Relaxed surfaces of Ag3Sn (Pmmn)

Miller indices refer to the conventional cell with roughly a = 4.8 Å, b = 6.0 Å, c = 5.2 Å. A slab's termination, or an adsorbate's site, needn't be the most stable one. Unless it was free, the lattice is the bulk crystal's, which may come from another functional.

A (100) slab (12 Ag and 4 Sn atoms), relaxed in RPBE:
16
Lattice="5.2999 0 0 0 6.1739 0 0 0 21.8334" pbc="T T F"
Ag 1.764 0.008 7.188
Sn 4.396 1.543 7.178
Ag 1.764 3.079 7.188
Ag 4.359 4.63 7.194
Sn 0.904 4.63 9.591
Ag 3.536 0.046 9.703
Ag 0.871 1.543 9.711
Ag 3.536 3.041 9.703
Ag 1.764 3.133 12.13
Ag 4.429 4.63 12.123
Ag 1.764 6.128 12.13
Sn 4.396 1.543 12.243
Ag 0.941 1.543 14.639
Ag 3.536 3.095 14.646
Ag 3.536 6.166 14.646
Sn 0.903 4.63 14.655

A (100) slab with S added as an adsorbate (24 Ag, 1 S and 8 Sn atoms), relaxed in RPBE with the first 16 atoms held:
33
Lattice="5.2999 6.1739 0 -5.2999 6.1739 0 0 0 21.8334" pbc="T T F"
Sn -0.903 1.543 5.928
Ag 1.764 3.079 5.938
Ag -0.941 4.63 5.944
Ag -3.536 6.182 5.938
Ag 1.764 6.182 5.938
Sn -0.903 7.717 5.928
Ag 1.764 9.253 5.938
Ag -0.941 10.804 5.944
Sn 0.904 4.63 8.341
Sn 0.904 10.804 8.341
Ag 0.871 1.543 8.461
Ag -1.764 3.041 8.453
Ag -1.764 6.22 8.453
Ag 3.536 6.22 8.453
Ag 0.871 7.717 8.461
Ag -1.764 9.215 8.453
Ag 1.721 3.081 10.933
Ag -0.889 4.615 10.916
Ag 1.781 6.107 10.896
Ag -3.578 6.18 10.933
Sn -0.893 7.717 10.939
Ag 1.781 9.327 10.896
Ag -0.889 10.819 10.916
Sn -0.936 1.543 10.989
Ag 0.872 7.717 13.347
Sn 0.891 4.634 13.404
Ag -1.739 6.171 13.384
Ag -1.739 9.263 13.384
Sn 0.891 10.801 13.404
Ag 1.057 1.543 13.55
Ag -1.867 3.174 13.499
Ag 3.433 6.087 13.499
S -0.893 1.543 15.098

A (100) slab with S added as an adsorbate (24 Ag, 1 S and 8 Sn atoms), relaxed in RPBE with the first 16 atoms held:
33
Lattice="5.2999 6.1739 0 -5.2999 6.1739 0 0 0 21.8334" pbc="T T F"
Sn -0.903 1.543 5.928
Ag 1.764 3.079 5.938
Ag -0.941 4.63 5.944
Ag -3.536 6.182 5.938
Ag 1.764 6.182 5.938
Sn -0.903 7.717 5.928
Ag 1.764 9.253 5.938
Ag -0.941 10.804 5.944
Sn 0.904 4.63 8.341
Sn 0.904 10.804 8.341
Ag 0.871 1.543 8.461
Ag -1.764 3.041 8.453
Ag -1.764 6.22 8.453
Ag 3.536 6.22 8.453
Ag 0.871 7.717 8.461
Ag -1.764 9.215 8.453
Ag -0.874 10.827 10.849
Ag 1.746 3.113 10.909
Ag -0.91 4.654 10.892
Ag 1.738 6.126 10.851
Ag 1.781 9.277 10.865
Sn -0.874 1.553 10.992
Ag -3.549 6.106 10.987
Sn -0.959 7.686 10.993
Ag 3.517 6.112 13.308
Ag -1.843 3.069 13.35
Sn 0.84 4.628 13.41
Ag 0.963 7.61 13.388
Ag -1.885 9.291 13.389
Ag -1.669 6.221 13.495
Sn 0.731 10.51 13.468
Ag 0.79 1.695 13.577
S -3.634 6.048 15.071

A (100) slab with S added as an adsorbate (24 Ag, 1 S and 8 Sn atoms), relaxed in RPBE with the first 16 atoms held:
33
Lattice="5.2999 6.1739 0 -5.2999 6.1739 0 0 0 21.8334" pbc="T T F"
Sn -0.903 1.543 5.928
Ag 1.764 3.079 5.938
Ag -0.941 4.63 5.944
Ag -3.536 6.182 5.938
Ag 1.764 6.182 5.938
Sn -0.903 7.717 5.928
Ag 1.764 9.253 5.938
Ag -0.941 10.804 5.944
Sn 0.904 4.63 8.341
Sn 0.904 10.804 8.341
Ag 0.871 1.543 8.461
Ag -1.764 3.041 8.453
Ag -1.764 6.22 8.453
Ag 3.536 6.22 8.453
Ag 0.871 7.717 8.461
Ag -1.764 9.215 8.453
Ag 1.774 9.254 10.798
Ag 1.722 3.123 10.936
Ag -0.862 4.647 10.856
Sn -0.964 7.714 10.949
Ag -0.883 10.835 10.923
Sn -0.926 1.552 10.99
Ag -3.576 6.127 10.971
Ag 1.775 6.146 10.972
Ag -1.759 9.294 13.349
Ag -1.802 3.167 13.358
Ag -1.762 6.178 13.359
Ag 0.824 7.76 13.441
Sn 0.924 10.703 13.449
Ag 0.963 1.783 13.533
Sn 0.854 4.696 13.46
Ag 3.334 6.242 13.53
S 0.031 0.057 15.103
